Relaxed surfaces of SeAs2Mg4 (Fd-3m)

Miller indices refer to the conventional cell with roughly a = 11.0 Å. A slab's termination, or an adsorbate's site, needn't be the most stable one. Unless it was free, the lattice is the bulk crystal's, which may come from another functional.

A (311) slab (16 As, 32 Mg and 8 Se atoms), relaxed in r2SCAN with the first 22 atoms held:
56
Lattice="7.8603 0 0 -3.9302 13.0349 0 0 0 27.7267" pbc="T T F"
As 0 3.555 11.504
As 3.93 3.555 11.504
As 1.965 10.072 11.504
Se -1.965 7.702 11.923
Mg 1.965 5.186 12.084
Mg 5.895 5.04 12.394
Mg 0.242 11.777 12.497
Mg 3.688 11.777 12.497
As 5.895 0.592 13.18
Mg -0.242 2.443 13.863
Mg 4.172 2.443 13.863
Mg 1.965 9.179 13.967
Mg -1.965 9.033 14.276
Se 1.965 6.517 14.437
As 5.895 4.147 14.856
As 0 10.665 14.856
As 3.93 10.665 14.856
Se 1.965 1.777 15.275
Mg 1.965 12.296 15.436
Mg -1.965 12.15 15.746
Mg -0.242 5.852 15.849
Mg 4.172 5.852 15.849
Mg -1.968 7.939 7.806
Mg 4.084 1.59 7.881
As 2.011 2.827 7.907
Mg 1.914 8.179 7.886
As 3.976 9.612 8.048
Se 5.916 5.442 8.059
As -0.108 9.682 8.068
Se 6.086 0.547 8.821
Mg 0.288 4.554 9.029
Mg 3.636 4.638 9.042
Mg 1.947 11.03 9.043
Mg -2.036 11 9.061
As 1.922 6.519 9.811
Mg 1.942 2.101 10.433
Mg 3.704 8.383 10.448
Mg 0.189 8.421 10.463
Mg 5.904 1.944 10.966
Se -1.969 12.476 11.193
As -1.965 7.724 16.561
Mg -0.251 9.655 17.226
Mg 4.182 9.656 17.226
Mg 5.899 3.285 17.354
Mg 1.965 2.824 17.619
Se 5.897 0.662 17.761
Mg 1.967 6.597 18.055
As 0.122 4.779 18.336
As 3.811 4.776 18.332
As -1.964 11.305 18.326
Se 1.966 9.034 18.418
Mg 5.896 6.212 18.553
Mg 0.326 0.105 18.944
Mg 3.607 0.105 18.944
As 1.967 1.656 20.073
Mg 1.967 4.115 20.079

A (311) slab (32 As, 64 Mg and 16 Se atoms), relaxed in r2SCAN:
112
Lattice="13.6145 0 0 4.5382 15.0514 0 0 0 27.7267" pbc="T T F"
As 8.281 7.783 6.161
Mg 9.055 5.984 7.74
Mg 9.979 8.768 7.732
Mg 6.507 8.312 7.779
Mg 6.555 2.31 8.334
Mg 9.863 13.242 8.345
Mg 1.927 1.508 8.472
Mg 2.774 5.183 8.535
Mg 3.391 9.175 8.532
Se 14.627 9.875 8.501
Mg 5.125 12.973 8.461
Se 13.154 2.359 8.614
As 11.361 6.754 8.586
As 4.516 6.942 8.694
As 5.516 10.543 8.664
As 11.63 14.957 8.698
As 3.998 2.932 8.907
As 7.357 14.179 8.884
Se 7.975 4.16 9.339
Se 9.988 10.908 9.334
Mg 12.558 4.722 9.694
Mg 13.416 7.892 9.692
Mg 7.546 11.552 9.916
Mg 14.96 11.915 9.895
Mg 4.77 0.614 9.982
Mg 11.777 0.765 9.963
Mg 5.591 4.972 9.952
As 17.065 13.407 10.372
As 14.852 5.723 10.494
Mg 10.462 7.077 11.066
Mg 4.67 11.053 11.146
Mg 3.45 7.018 11.172
Mg 5.892 14.38 11.235
Mg 12.49 14.716 11.158
Mg 2.594 3.58 11.277
Mg 9.209 3.524 11.6
Mg 11.443 10.787 11.556
As 10.157 1.086 11.9
Se 8.035 7.834 11.871
As 13.544 12.366 11.944
As 11.41 4.793 12.079
As 12.492 8.469 12.085
As 4.565 4.904 12.338
As 6.716 12.2 12.317
Se 5.586 0.349 12.39
Se 3.359 9.283 12.614
Se 1.259 1.626 12.651
Mg 13.522 6.161 12.725
Mg 15.631 13.804 12.663
Mg 14.415 9.97 12.918
Mg 12.267 2.523 12.95
Mg 6.776 6.099 13.311
Mg 7.935 9.981 13.307
Mg 5.673 2.755 13.374
Mg 8.836 13.371 13.386
As 10.187 11.23 13.828
As 7.965 3.822 13.898
Mg 9.317 1.68 14.341
Mg 10.218 5.071 14.419
Mg 11.377 8.952 14.416
Mg 12.48 12.297 14.353
Mg 3.737 5.081 14.809
Mg 5.885 12.528 14.777
Mg 4.631 8.89 15.002
Mg 2.522 1.248 15.064
Se 14.794 5.768 15.112
Se 16.894 13.426 15.076
Se 12.566 14.703 15.336
As 11.437 2.852 15.41
As 13.587 10.148 15.389
As 5.661 6.582 15.642
As 6.743 10.258 15.648
As 4.609 2.685 15.782
As 7.995 13.965 15.826
Se 10.118 7.217 15.856
Mg 8.944 11.527 16.126
Mg 6.71 4.265 16.171
Mg 15.559 11.471 16.45
Mg 12.26 0.671 16.491
Mg 5.663 0.336 16.569
Mg 13.482 3.998 16.581
Mg 14.703 8.034 16.555
Mg 7.69 7.974 16.661
As 3.301 9.329 17.233
As 1.088 1.645 17.354
Mg 13.382 14.437 17.745
Mg 3.193 3.137 17.832
Mg 10.607 3.5 17.81
Mg 12.562 10.079 17.774
Mg 6.375 14.286 17.764
Mg 4.737 7.159 18.035
Mg 5.594 10.33 18.033
Se 8.165 4.143 18.393
Se 10.178 10.892 18.388
As 10.796 0.873 18.842
As 14.155 12.119 18.82
As 6.523 0.095 19.028
As 13.637 8.11 19.033
As 12.637 4.509 19.062
As 6.791 8.297 19.14
Se 4.999 12.693 19.113
Se 3.526 5.177 19.226
Mg 14.761 5.876 19.195
Mg 15.378 9.868 19.192
Mg 13.028 2.079 19.266
Mg 16.226 13.544 19.255
Mg 8.29 1.81 19.382
Mg 11.598 12.741 19.393
Mg 11.645 6.74 19.948
Mg 8.173 6.283 19.995
Mg 9.098 9.068 19.987
As 9.872 7.268 21.566

A (311) slab (16 As, 32 Mg and 8 Se atoms), relaxed in r2SCAN with the first 23 atoms held:
56
Lattice="7.8603 0 0 -3.9302 13.0349 0 0 0 27.0436" pbc="T T F"
Mg 0.242 1.258 11.195
Mg 3.688 1.258 11.195
Mg -1.965 7.994 11.298
Mg 1.965 7.848 11.608
Se 5.895 5.332 11.769
As 1.965 2.962 12.187
As 0 9.48 12.187
As 3.93 9.48 12.187
Se 5.895 0.592 12.606
Mg -1.965 11.111 12.767
Mg 1.965 10.965 13.077
Mg 0.242 4.667 13.18
Mg 3.688 4.667 13.18
As 1.965 6.517 13.863
Mg 0.242 8.368 14.546
Mg 3.688 8.368 14.546
Mg 1.965 2.069 14.65
Mg 5.895 1.923 14.959
Se -1.965 12.442 15.12
As 0 3.555 15.539
As 3.93 3.555 15.539
As 1.965 10.072 15.539
Se -1.965 7.702 15.958
As 5.895 5.574 7.056
Mg -0.268 6.91 8.317
Mg 4.199 6.91 8.317
Mg 1.965 0.97 8.476
Mg 5.895 0.738 8.559
Se 1.965 11.251 8.631
As -1.965 8.801 8.725
As -0.071 2.4 8.777
As 4.002 2.4 8.777
Mg 5.895 4.104 9.272
Se 1.965 6.409 9.449
Mg 1.965 3.752 9.691
Mg -0.203 10.563 9.801
Mg 4.133 10.563 9.801
As -1.965 12.393 10.469
Mg 1.965 5.166 16.056
Mg 5.895 5.011 16.43
Mg 0.198 11.736 16.584
Mg 3.732 11.736 16.584
As 5.895 0.616 17.269
Mg -0.227 2.5 17.943
Mg 4.157 2.5 17.943
Mg 1.965 9.244 18.003
Se 1.965 6.617 18.315
Mg -1.965 9.01 18.352
As -0.061 10.581 19.03
As 3.991 10.581 19.03
Se 1.965 1.739 19.069
As 5.895 4.296 19.076
Mg -0.467 6.342 19.18
Mg 4.398 6.342 19.18
Mg 1.965 12.053 19.242
Mg -1.965 12.265 19.212

A (100) slab (16 As, 32 Mg and 8 Se atoms), relaxed in r2SCAN with the first 26 atoms held:
56
Lattice="7.8603 0 0 0 15.7207 0 0 0 25.4362" pbc="T T F"
Mg 3.93 0.242 11.157
Mg 3.93 3.688 11.157
Mg 3.93 8.102 11.157
Mg 3.93 11.548 11.157
As 1.965 1.965 11.329
As 5.895 1.965 11.329
As 1.965 9.825 11.329
As 5.895 9.825 11.329
Mg 0 0.242 11.5
Mg 0 3.688 11.5
Mg 0 8.102 11.5
Mg 0 11.548 11.5
Se 3.93 5.895 12.718
Se 3.93 13.756 12.718
Mg 1.723 1.965 13.936
Mg 6.137 1.965 13.936
Mg 1.723 9.825 13.936
Mg 6.137 9.825 13.936
As 0 0 14.108
As 0 3.93 14.108
As 0 7.86 14.108
As 0 11.791 14.108
Mg 1.723 5.895 14.279
Mg 6.137 5.895 14.279
Mg 1.723 13.756 14.279
Mg 6.137 13.756 14.279
Se 0 1.965 7.515
As 3.93 7.763 8.435
As 3.93 11.888 8.435
As 3.93 3.937 8.485
As 3.93 15.714 8.485
Mg 2.16 1.965 8.69
Mg 5.701 1.965 8.69
Mg 2.29 5.77 8.723
Mg 5.571 5.77 8.723
Mg 2.29 13.881 8.723
Mg 5.571 13.881 8.723
Mg 2.503 9.825 8.84
Mg 5.357 9.825 8.84
Se 0 5.98 9.98
Se 0 13.671 9.98
Se 3.93 1.965 15.444
Se 3.93 9.825 15.406
Mg 0 7.172 16.575
Mg 3.93 7.448 16.578
Mg 3.93 12.203 16.578
Mg 0 12.479 16.575
Mg 0 4.043 16.744
Mg 0 15.608 16.744
Mg 3.93 4.158 16.819
Mg 3.93 15.493 16.819
As 2.045 5.848 16.979
As 5.815 5.848 16.979
As 2.045 13.803 16.979
As 5.815 13.803 16.979
Se 0 1.965 18.028

A (210) slab (20 As, 40 Mg and 10 Se atoms), relaxed in r2SCAN with the first 28 atoms held:
70
Lattice="11.1162 0 0 -5.5581 12.4283 0 0 0 26.3566" pbc="T T F"
Se 9.727 1.864 10.888
Mg 5.729 6.138 11.28
Mg 2.95 0.23 11.433
As 5.558 0 11.51
As -2.779 6.214 11.51
Mg 2.608 12.199 11.586
Mg -0.171 6.291 11.74
Se -4.169 10.564 12.131
Mg 5.387 2.409 12.523
Mg 2.608 8.929 12.676
As 2.779 2.486 12.753
Mg -2.608 8.47 12.829
As 0 8.7 12.753
Mg 0.171 2.562 12.982
Se 4.169 6.836 13.374
Mg 0.171 11.109 13.766
Mg 8.508 5.201 13.919
As 0 4.971 13.996
As 2.779 11.185 13.996
Mg 2.608 4.742 14.072
Mg 5.387 11.262 14.225
Se 6.948 3.107 14.617
Mg -0.171 7.38 15.009
As 0 1.243 15.238
Mg 2.608 1.473 15.162
As -2.779 7.457 15.238
Mg 8.508 1.013 15.315
Mg 5.729 7.534 15.468
As 8.573 5.109 7.453
As 5.56 11.229 7.57
Se 7.315 1.09 7.735
Mg -3.085 11.13 8.11
Mg 3.147 11.509 8.137
Mg 6.141 5.183 8.168
Mg -0.579 6.351 8.246
Se -1.375 9.108 8.587
As 2.768 1.126 8.94
Mg 0.244 0.876 9.018
As 5.412 7.448 9.007
Mg 8.169 3.155 9.153
Mg -3.151 7.224 9.161
Mg 5.339 1.312 9.258
Mg 3.018 7.553 9.467
Se 1.395 5.617 9.744
Mg 5.373 9.895 9.791
Mg 3.034 3.371 10.196
As 2.725 9.946 10.218
As 5.605 3.738 10.255
Mg 0.119 10.031 10.498
Se -1.391 11.831 15.881
Mg 0.186 3.685 16.211
Mg 2.933 10.295 16.456
As 2.794 3.773 16.628
As 5.603 9.92 16.611
Mg 5.526 3.633 16.697
Mg 3.069 6.31 16.718
Mg -2.728 9.639 16.756
Se 1.344 8.125 17.031
Mg 5.118 12.294 17.293
Mg 7.981 6.419 17.619
Mg 5.689 0.343 17.771
As 5.348 6.221 17.837
As 8.249 0.089 17.878
Se -1.302 4.578 18.198
Mg 8.118 2.564 18.645
Mg -0.512 7.191 18.568
Mg 6.203 8.517 18.677
Mg 3.988 4.248 18.913
As 5.657 2.452 19.157
As -2.446 8.615 19.178

A (110) slab (12 As, 24 Mg and 6 Se atoms), relaxed in r2SCAN with the first 14 atoms held:
42
Lattice="7.8603 0 0 0 11.1162 0 0 0 24.3875" pbc="T T F"
Mg 5.895 0.171 11.09
Mg 1.965 10.945 11.09
As 5.895 2.779 11.332
As 1.965 8.337 11.332
Mg 5.895 5.387 11.574
Mg 1.965 5.729 11.574
Se 1.965 1.39 13.297
Mg 4.172 2.95 13.297
Mg 7.618 2.95 13.297
As 0 5.558 13.297
As 3.93 5.558 13.297
Mg 0.242 8.166 13.297
Mg 3.688 8.166 13.297
Se 5.895 9.727 13.297
As 5.895 3.098 7.158
As 1.965 8.018 7.158
Mg 5.895 0.61 7.737
Mg 5.895 5.481 7.684
Mg 1.965 5.635 7.684
Mg 1.965 10.506 7.737
As 0 0 9.241
As 3.93 0 9.241
Mg 4.246 2.69 9.275
Mg 7.545 2.69 9.275
Mg 0.316 8.427 9.275
Mg 3.615 8.427 9.275
Se 1.965 4.004 9.581
Se 5.895 7.112 9.581
Mg 5.895 5.436 15.019
Mg 1.965 5.68 15.019
As 5.895 2.825 15.324
As 1.965 8.291 15.324
Mg 5.895 0.181 15.656
Mg 1.965 10.935 15.656
Mg 0.074 2.441 16.874
Mg 3.856 2.441 16.874
Mg 4.004 8.675 16.874
Mg 7.786 8.675 16.874
Se 1.965 4.086 17.009
Se 5.895 7.03 17.009
As 0 0 17.433
As 3.93 0 17.433

A (110) slab (48 As, 96 Mg and 24 Se atoms), relaxed in r2SCAN with the first 72 atoms held:
168
Lattice="11.1162 0 0 0 31.4414 0 0 0 26.1105" pbc="T T F"
Mg 0.171 1.965 11.09
Mg 10.945 5.895 11.09
Mg 0.171 9.825 11.09
Mg 10.945 13.756 11.09
Mg 0.171 17.686 11.09
Mg 10.945 21.616 11.09
Mg 0.171 25.546 11.09
Mg 10.945 29.476 11.09
As 2.779 1.965 11.332
As 8.337 5.895 11.332
As 2.779 9.825 11.332
As 8.337 13.756 11.332
As 2.779 17.686 11.332
As 8.337 21.616 11.332
As 2.779 25.546 11.332
As 8.337 29.476 11.332
Mg 5.387 1.965 11.574
Mg 5.729 5.895 11.574
Mg 5.387 9.825 11.574
Mg 5.729 13.756 11.574
Mg 5.387 17.686 11.574
Mg 5.729 21.616 11.574
Mg 5.387 25.546 11.574
Mg 5.729 29.476 11.574
As 5.558 0 13.297
Mg 2.95 0.242 13.297
Se 9.727 1.965 13.297
Mg 2.95 3.688 13.297
As 5.558 3.93 13.297
Mg 8.166 4.172 13.297
Se 1.39 5.895 13.297
Mg 8.166 7.618 13.297
As 5.558 7.86 13.297
Mg 2.95 8.102 13.297
Se 9.727 9.825 13.297
Mg 2.95 11.548 13.297
As 5.558 11.791 13.297
Mg 8.166 12.033 13.297
Se 1.39 13.756 13.297
Mg 8.166 15.479 13.297
As 5.558 15.721 13.297
Mg 2.95 15.963 13.297
Se 9.727 17.686 13.297
Mg 2.95 19.409 13.297
As 5.558 19.651 13.297
Mg 8.166 19.893 13.297
Se 1.39 21.616 13.297
Mg 8.166 23.339 13.297
As 5.558 23.581 13.297
Mg 2.95 23.823 13.297
Se 9.727 25.546 13.297
Mg 2.95 27.269 13.297
As 5.558 27.511 13.297
Mg 8.166 27.753 13.297
Se 1.39 29.476 13.297
Mg 8.166 31.199 13.297
Mg 5.387 1.965 15.02
Mg 5.729 5.895 15.02
Mg 5.387 9.825 15.02
Mg 5.729 13.756 15.02
Mg 5.387 17.686 15.02
Mg 5.729 21.616 15.02
Mg 5.387 25.546 15.02
Mg 5.729 29.476 15.02
As 2.779 1.965 15.262
As 8.337 5.895 15.262
As 2.779 9.825 15.262
As 8.337 13.756 15.262
As 2.779 17.686 15.262
As 8.337 21.616 15.262
As 2.779 25.546 15.262
As 8.337 29.476 15.262
As 3.338 9.495 7.339
As 7.777 14.081 7.346
As 3.339 25.215 7.343
As 7.776 29.805 7.344
As 3.649 1.96 7.473
As 7.465 5.902 7.464
As 3.647 17.683 7.476
As 7.469 21.618 7.472
Mg 1.003 1.938 7.736
Mg 10.112 5.922 7.73
Mg 0.823 9.745 7.747
Mg 10.294 13.834 7.749
Mg 1 17.66 7.734
Mg 10.115 21.641 7.733
Mg 0.824 25.469 7.753
Mg 10.291 29.556 7.754
Mg 5.554 3.939 7.946
Mg 5.473 8.04 7.913
Mg 5.641 15.527 7.917
Mg 5.474 23.765 7.917
Mg 5.643 31.272 7.919
Mg 5.558 19.65 7.95
As 11.11 3.925 9.121
Mg 2.94 11.409 9.145
As 11.114 11.794 9.137
Mg 8.195 12.143 9.138
As -0.001 19.651 9.129
Mg 2.937 27.147 9.138
As 0.003 27.51 9.146
Mg 8.18 27.882 9.141
As 11 7.841 9.249
As 0.118 0.015 9.263
As 0.112 15.744 9.261
As 11 23.561 9.257
Mg 2.776 0.217 9.435
Mg 2.694 3.692 9.408
Mg 8.408 4.182 9.4
Mg 8.344 7.646 9.436
Mg 2.585 8.018 9.375
Mg 8.527 15.559 9.372
Mg 2.769 15.933 9.433
Mg 2.698 19.411 9.402
Mg 8.416 19.895 9.403
Mg 8.344 23.366 9.433
Mg 2.586 23.738 9.373
Mg 8.531 31.287 9.371
Se 6.942 2.014 9.485
Se 4.177 5.843 9.481
Se 6.9 9.765 9.461
Se 4.212 13.821 9.47
Se 6.942 17.738 9.494
Se 4.176 21.565 9.489
Se 6.903 25.483 9.467
Se 4.214 29.535 9.465
Mg 10.919 29.471 15.305
Mg 0.174 1.952 15.485
Mg 10.963 13.576 15.463
Mg 0.16 17.917 15.461
Mg 0.164 25.612 15.529
Mg 10.932 5.763 15.81
Mg 0.167 9.728 15.767
Mg 10.923 21.769 15.851
Mg 2.53 15.592 16.676
Mg 8.567 15.817 16.717
Mg 8.608 3.82 16.817
Mg 2.418 7.735 16.817
As -0.001 15.757 16.804
Mg 8.627 23.716 16.818
Mg 2.517 27.628 16.825
Mg 2.505 31.327 16.816
Mg 8.802 0.011 16.899
Mg 2.343 3.95 16.9
Mg 8.712 7.901 16.852
Mg 8.682 11.723 16.864
Mg 2.495 11.799 16.874
Mg 8.63 19.63 16.865
Mg 2.444 19.715 16.853
Mg 2.368 23.58 16.892
Mg 8.762 27.531 16.908
Se 7.067 1.84 16.969
Se 4.037 5.819 16.966
Se 7.066 9.823 16.981
Se 4.013 21.661 16.969
Se 7.062 25.661 16.981
Se 4.19 29.476 17.037
Se 4.124 13.725 17.051
Se 6.997 17.724 17.05
As 11.021 3.578 17.416
As 0.013 7.777 17.442
As 11.044 23.882 17.422
As 0.039 11.899 17.517
As 11.087 19.615 17.516
As 0.104 28.111 17.568
As 0.114 30.763 17.584
Mg 11.016 14.201 18.884
Mg 11.069 17.278 18.923

A (331) slab (40 As, 80 Mg and 20 Se atoms), relaxed in r2SCAN with the first 50 atoms held:
140
Lattice="15.7207 0 0 3.9302 17.1312 0 0 0 27.0712" pbc="T T F"
Mg 3.688 10.986 11.584
Mg 8.102 10.986 11.584
Mg 11.548 10.986 11.584
Mg 15.963 10.986 11.584
Mg 5.895 2.476 11.819
Mg 13.756 2.476 11.819
Mg 1.965 2.143 11.898
Mg 9.825 2.143 11.898
Se 5.895 9.467 11.942
Se 13.756 9.467 11.942
As 5.895 16.68 12.26
As 13.756 16.68 12.26
Se 1.965 6.762 12.579
Se 9.825 6.762 12.579
Mg 5.895 14.087 12.623
Mg 13.756 14.087 12.623
Mg 9.825 13.753 12.702
Mg 17.686 13.753 12.702
Mg 4.172 5.243 12.937
Mg 7.618 5.243 12.937
Mg 12.033 5.243 12.937
Mg 15.479 5.243 12.937
As 3.93 2.705 13.536
As 7.86 2.705 13.536
As 11.791 2.705 13.536
As 15.721 2.705 13.536
As 9.825 11.271 13.536
As 17.686 11.271 13.536
Mg 0.242 0.167 14.134
Mg 3.688 0.167 14.134
Mg 8.102 0.167 14.134
Mg 11.548 0.167 14.134
Mg 5.895 8.455 14.448
Mg 13.756 8.455 14.448
Mg 9.825 8.788 14.37
Mg 17.686 8.788 14.37
Se 9.825 15.779 14.492
Se 17.686 15.779 14.492
As 5.895 5.861 14.811
As 13.756 5.861 14.811
Se 5.895 13.074 15.129
Se 13.756 13.074 15.129
Mg 5.895 3.267 15.173
Mg 13.756 3.267 15.173
Mg 1.965 2.934 15.252
Mg 9.825 2.934 15.252
Mg 3.688 11.555 15.488
Mg 8.102 11.555 15.488
Mg 11.548 11.555 15.488
Mg 15.963 11.555 15.488
As 5.645 2.808 7.315
Se 5.891 11.423 7.678
Se 13.697 11.127 7.831
Mg 10.67 1.451 8.018
Mg 3.651 1.284 8.148
As 11.357 6.998 8.115
As 4.494 7.172 8.113
As 7.134 7.17 8.084
As 16.042 7.072 8.152
Mg 4.13 9.71 8.166
Mg 7.62 9.684 8.174
As 6.164 16.199 8.243
As 13.403 16.313 8.225
Mg 11.813 9.482 8.271
Mg 7.268 1.136 8.421
Mg 15.59 9.542 8.39
Mg 13.417 2.276 8.686
Mg 7.177 4.52 8.682
Mg 4.264 4.508 8.85
Mg 11.507 4.584 8.849
Mg 5.994 13.65 9.042
Mg 13.692 13.431 9.094
Mg 16 4.867 9.288
Mg 13.682 6.939 9.29
Se 2.102 3.148 9.511
Se 9.349 3.205 9.508
As 9.727 10.217 9.612
As 17.754 10.267 9.619
Mg 9.775 12.765 9.619
Mg 17.74 12.812 9.618
Mg 2.177 7.61 9.946
Mg 9.616 7.534 9.971
Mg 4.363 16.221 10.141
Mg 15.309 16.153 10.23
Se 13.765 0.316 10.31
Mg 5.857 7.378 10.388
Mg 7.619 16.028 10.374
Se 5.93 0.233 10.533
As 13.704 4.604 10.496
Mg 12.056 16.035 10.466
As 11.816 13.489 10.935
As 3.985 13.603 10.923
As 15.678 13.572 10.869
As 5.861 4.923 10.976
As 7.826 13.496 11.004
As 9.86 0.486 16.095
As 15.666 8.938 16.148
As 11.825 9.045 16.067
As 7.835 9.052 16.136
As 3.973 8.97 16.202
Se 9.791 5.177 16.538
As 2.016 0.805 16.576
Mg 7.595 6.506 16.605
Mg 12.032 6.513 16.697
Mg 13.794 15.164 16.683
Se 1.956 5.094 16.761
Mg 4.342 6.388 16.841
Mg 15.288 6.32 16.93
Mg 17.473 14.931 17.126
Mg 10.035 15.007 17.1
Mg 17.632 9.729 17.454
Mg 9.876 9.776 17.452
As 9.923 12.324 17.459
As 17.617 12.274 17.453
Se 6.372 2.205 17.563
Se 13.618 2.262 17.56
Mg 15.441 0.543 17.783
Mg 5.969 15.602 17.782
Mg 13.657 8.891 18.029
Mg 5.959 9.11 17.977
Mg 4.214 0.826 18.223
Mg 11.456 0.902 18.221
Mg 8.544 0.89 18.389
Mg 2.304 3.134 18.386
Mg 8.453 4.274 18.65
Mg 4.061 12.999 18.681
As 6.248 6.228 18.846
As 13.487 6.343 18.828
Mg 7.838 13.059 18.8
Mg 12.07 4.126 18.923
Mg 15.521 12.831 18.905
Mg 12.031 12.857 18.898
As 3.608 15.469 18.919
As 12.517 15.371 18.987
As 15.157 15.369 18.958
As 8.294 15.543 18.957
Mg 5.05 3.958 19.053
Se 5.954 11.414 19.241
Se 13.76 11.118 19.393
As 10.076 2.602 19.756
